Relaxed structures from a DFT study of the reaction SiHCl3(g) → SiHCl2* + Cl* (dissociative adsorption; SiHCl2 goes to the Ge atom and Cl to the Si atom) at the two atoms of one dimer (bare Si and bare Ge) on otherwise H-covered Si(001)-2×1

They can include metastable forms and reference structures, such as a clean host or a free molecule. Learned potentials proposed many of the starting structures, and made any amorphous part.

A slab (Cl3GeH47Si112), relaxed in r2SCAN+rVV10 with the first 64 atoms held:
163
Lattice="15.3748 0 0 0 15.3748 0 0 0 27.5" pbc="T T F"
H 1.922 0.789 6
H 5.766 0.789 6
H 9.609 0.789 6
H 13.453 0.789 6
H 1.922 3.055 6
H 5.766 3.055 6
H 9.609 3.055 6
H 13.453 3.055 6
H 1.922 4.633 6
H 5.766 4.633 6
H 9.609 4.633 6
H 13.453 4.633 6
H 1.922 6.899 6
H 5.766 6.899 6
H 9.609 6.899 6
H 13.453 6.899 6
H 1.922 8.476 6
H 5.766 8.476 6
H 9.609 8.476 6
H 13.453 8.476 6
H 1.922 10.742 6
H 5.766 10.742 6
H 9.609 10.742 6
H 13.453 10.742 6
H 1.922 12.32 6
H 5.766 12.32 6
H 9.609 12.32 6
H 13.453 12.32 6
H 1.922 14.586 6
H 5.766 14.586 6
H 9.609 14.586 6
H 13.453 14.586 6
Si 1.922 1.922 6.968
Si 5.766 1.922 6.968
Si 9.609 1.922 6.968
Si 13.453 1.922 6.968
Si 1.922 5.766 6.968
Si 5.766 5.766 6.968
Si 9.609 5.766 6.968
Si 13.453 5.766 6.968
Si 1.922 9.609 6.968
Si 5.766 9.609 6.968
Si 9.609 9.609 6.968
Si 13.453 9.609 6.968
Si 1.922 13.453 6.968
Si 5.766 13.453 6.968
Si 9.609 13.453 6.968
Si 13.453 13.453 6.968
Si 0 1.922 8.327
Si 3.844 1.922 8.327
Si 7.687 1.922 8.327
Si 11.531 1.922 8.327
Si 0 5.766 8.327
Si 3.844 5.766 8.327
Si 7.687 5.766 8.327
Si 11.531 5.766 8.327
Si 0 9.609 8.327
Si 3.844 9.609 8.327
Si 7.687 9.609 8.327
Si 11.531 9.609 8.327
Si 0 13.453 8.327
Si 3.844 13.453 8.327
Si 7.687 13.453 8.327
Si 11.531 13.453 8.327
Si 3.878 0 9.685
Si 7.656 0 9.684
Si 11.568 0.001 9.682
Si 15.344 0 9.683
Si 3.874 3.843 9.683
Si 7.652 3.843 9.681
Si 11.568 3.842 9.681
Si 15.339 3.845 9.686
Si 3.874 7.688 9.684
Si 7.661 7.688 9.686
Si 11.571 7.689 9.685
Si 15.34 7.688 9.686
Si 3.872 11.531 9.684
Si 7.649 11.531 9.682
Si 11.56 11.528 9.687
Si 15.336 11.53 9.687
Si 9.609 3.833 10.944
Si 1.923 0.001 10.959
Si 9.613 0 10.953
Si 1.921 3.845 10.959
Si 1.921 7.688 10.96
Si 9.618 7.687 10.961
Si 1.918 11.531 10.958
Si 9.599 11.528 10.958
Si 5.768 0.003 11.126
Si 13.457 0 11.123
Si 5.763 3.841 11.122
Si 13.451 3.85 11.132
Si 5.768 7.689 11.12
Si 13.455 7.688 11.135
Si 5.762 11.534 11.124
Si 13.447 11.524 11.134
Si 1.924 1.923 12.275
Si 9.615 1.92 12.271
Si 1.924 5.766 12.278
Si 9.658 5.753 12.261
Si 1.917 9.61 12.276
Si 9.642 9.605 12.29
Si 1.922 13.453 12.275
Si 9.617 13.454 12.265
Si 5.769 1.925 12.531
Si 13.456 1.922 12.524
Si 5.759 5.769 12.517
Si 13.439 5.769 12.542
Si 5.755 9.608 12.522
Si 13.434 9.606 12.546
Si 5.766 13.455 12.527
Si 13.455 13.454 12.524
Si 7.802 5.733 13.728
Si 0.111 1.924 13.768
Si 3.736 1.924 13.769
Si 7.804 1.929 13.767
Si 11.428 1.923 13.763
Si 0.106 5.766 13.765
Si 3.737 5.766 13.776
Si 11.42 5.82 13.806
Si 0.102 9.61 13.767
Si 3.73 9.611 13.772
Si 7.777 9.644 13.779
Si 11.417 9.553 13.819
Si 0.11 13.454 13.768
Si 3.736 13.455 13.769
Si 7.804 13.462 13.753
Si 11.427 13.453 13.762
Si 8.754 7.683 14.58
Si 0.719 0.001 14.987
Si 3.127 0.002 14.988
Si 8.413 0.004 14.984
Si 10.821 0.001 14.981
Si 0.718 3.847 14.988
Si 3.127 3.843 14.992
Si 8.444 3.846 14.984
Si 10.85 3.857 14.975
Si 0.708 7.688 14.986
Si 3.114 7.689 14.986
Si 0.715 11.53 14.988
Si 3.124 11.534 14.99
Si 10.848 11.523 14.98
Si 8.442 11.558 14.983
Ge 11.031 7.681 15.376
H 0.185 0.001 16.381
H 3.664 0.001 16.382
H 11.354 -0.001 16.376
H 0.184 3.844 16.382
H 3.665 3.844 16.385
H 11.362 3.834 16.378
H 7.883 3.878 16.367
H 0.181 7.687 16.383
H 3.63 7.696 16.388
H 0.183 11.533 16.383
H 3.663 11.53 16.384
H 7.879 11.576 16.363
H 11.354 11.552 16.384
H 7.874 15.37 16.376
H 5.935 9.626 16.54
Cl 6.617 6.88 17.063
Si 6.32 8.802 17.692
Cl 8.057 9.472 18.493
Cl 4.851 8.839 19.087

A slab (Cl3GeH47Si112), relaxed in r2SCAN+rVV10 with the first 64 atoms held:
163
Lattice="15.3748 0 0 0 15.3748 0 0 0 27.5" pbc="T T F"
H 1.922 0.789 6
H 5.766 0.789 6
H 9.609 0.789 6
H 13.453 0.789 6
H 1.922 3.055 6
H 5.766 3.055 6
H 9.609 3.055 6
H 13.453 3.055 6
H 1.922 4.633 6
H 5.766 4.633 6
H 9.609 4.633 6
H 13.453 4.633 6
H 1.922 6.899 6
H 5.766 6.899 6
H 9.609 6.899 6
H 13.453 6.899 6
H 1.922 8.476 6
H 5.766 8.476 6
H 9.609 8.476 6
H 13.453 8.476 6
H 1.922 10.742 6
H 5.766 10.742 6
H 9.609 10.742 6
H 13.453 10.742 6
H 1.922 12.32 6
H 5.766 12.32 6
H 9.609 12.32 6
H 13.453 12.32 6
H 1.922 14.586 6
H 5.766 14.586 6
H 9.609 14.586 6
H 13.453 14.586 6
Si 1.922 1.922 6.968
Si 5.766 1.922 6.968
Si 9.609 1.922 6.968
Si 13.453 1.922 6.968
Si 1.922 5.766 6.968
Si 5.766 5.766 6.968
Si 9.609 5.766 6.968
Si 13.453 5.766 6.968
Si 1.922 9.609 6.968
Si 5.766 9.609 6.968
Si 9.609 9.609 6.968
Si 13.453 9.609 6.968
Si 1.922 13.453 6.968
Si 5.766 13.453 6.968
Si 9.609 13.453 6.968
Si 13.453 13.453 6.968
Si 0 1.922 8.327
Si 3.844 1.922 8.327
Si 7.687 1.922 8.327
Si 11.531 1.922 8.327
Si 0 5.766 8.327
Si 3.844 5.766 8.327
Si 7.687 5.766 8.327
Si 11.531 5.766 8.327
Si 0 9.609 8.327
Si 3.844 9.609 8.327
Si 7.687 9.609 8.327
Si 11.531 9.609 8.327
Si 0 13.453 8.327
Si 3.844 13.453 8.327
Si 7.687 13.453 8.327
Si 11.531 13.453 8.327
Si 3.878 0 9.685
Si 7.656 0 9.683
Si 11.567 0.001 9.681
Si 15.344 0.001 9.681
Si 3.873 3.843 9.682
Si 7.652 3.843 9.68
Si 11.569 3.843 9.681
Si 15.339 3.845 9.686
Si 3.875 7.689 9.684
Si 7.66 7.688 9.687
Si 11.571 7.689 9.685
Si 15.342 7.688 9.686
Si 3.872 11.531 9.684
Si 7.649 11.531 9.682
Si 11.559 11.528 9.688
Si 15.337 11.529 9.687
Si 9.609 3.833 10.945
Si 1.923 0.002 10.957
Si 9.613 0 10.953
Si 1.92 3.845 10.958
Si 1.922 7.689 10.961
Si 9.617 7.687 10.961
Si 1.918 11.53 10.96
Si 9.598 11.527 10.96
Si 5.768 0.001 11.127
Si 13.457 0.002 11.12
Si 5.763 3.84 11.12
Si 13.452 3.85 11.132
Si 5.768 7.691 11.122
Si 13.457 7.687 11.133
Si 5.761 11.534 11.125
Si 13.448 11.524 11.133
Si 1.923 1.923 12.274
Si 9.615 1.92 12.27
Si 1.922 5.766 12.275
Si 9.658 5.754 12.261
Si 1.922 9.61 12.281
Si 9.641 9.603 12.294
Si 1.921 13.455 12.271
Si 9.616 13.454 12.267
Si 5.768 1.924 12.53
Si 13.457 1.922 12.523
Si 5.755 5.767 12.513
Si 13.441 5.769 12.542
Si 5.753 9.611 12.528
Si 13.438 9.603 12.542
Si 5.765 13.454 12.529
Si 13.456 13.456 12.519
Si 7.799 5.73 13.726
Si 0.111 1.924 13.767
Si 3.736 1.923 13.768
Si 7.804 1.928 13.765
Si 11.429 1.923 13.763
Si 0.107 5.768 13.767
Si 3.735 5.766 13.771
Si 11.421 5.821 13.806
Si 11.422 9.55 13.816
Si 0.103 9.606 13.768
Si 3.731 9.612 13.785
Si 7.775 9.647 13.787
Si 0.107 13.456 13.763
Si 3.732 13.457 13.766
Si 7.804 13.462 13.757
Si 11.43 13.456 13.759
Si 8.744 7.68 14.588
Si 0.717 0.001 14.985
Si 3.125 0.002 14.987
Si 8.414 0.005 14.985
Si 10.822 0.001 14.981
Si 0.718 3.847 14.987
Si 3.127 3.844 14.989
Si 8.445 3.844 14.981
Si 10.85 3.857 14.974
Si 0.716 7.687 14.99
Si 3.124 7.684 14.996
Si 0.706 11.532 14.982
Si 3.111 11.542 14.987
Si 10.859 11.522 14.972
Si 8.457 11.561 14.984
Ge 11.03 7.681 15.373
H 0.182 0 16.379
H 3.662 0 16.38
H 11.356 -0.001 16.375
H 0.185 3.843 16.381
H 3.665 3.845 16.382
H 11.36 3.835 16.378
H 7.884 3.872 16.364
H 0.183 7.685 16.384
H 3.657 7.67 16.39
H 0.175 11.537 16.377
H 11.363 11.55 16.379
H 3.626 11.566 16.388
H 7.922 11.583 16.376
H 7.876 15.373 16.378
Cl 7.19 6.932 17.241
H 8.579 9.417 17.63
Cl 5.729 9.873 17.58
Si 7.349 8.778 18.113
Cl 7.409 8.553 20.123
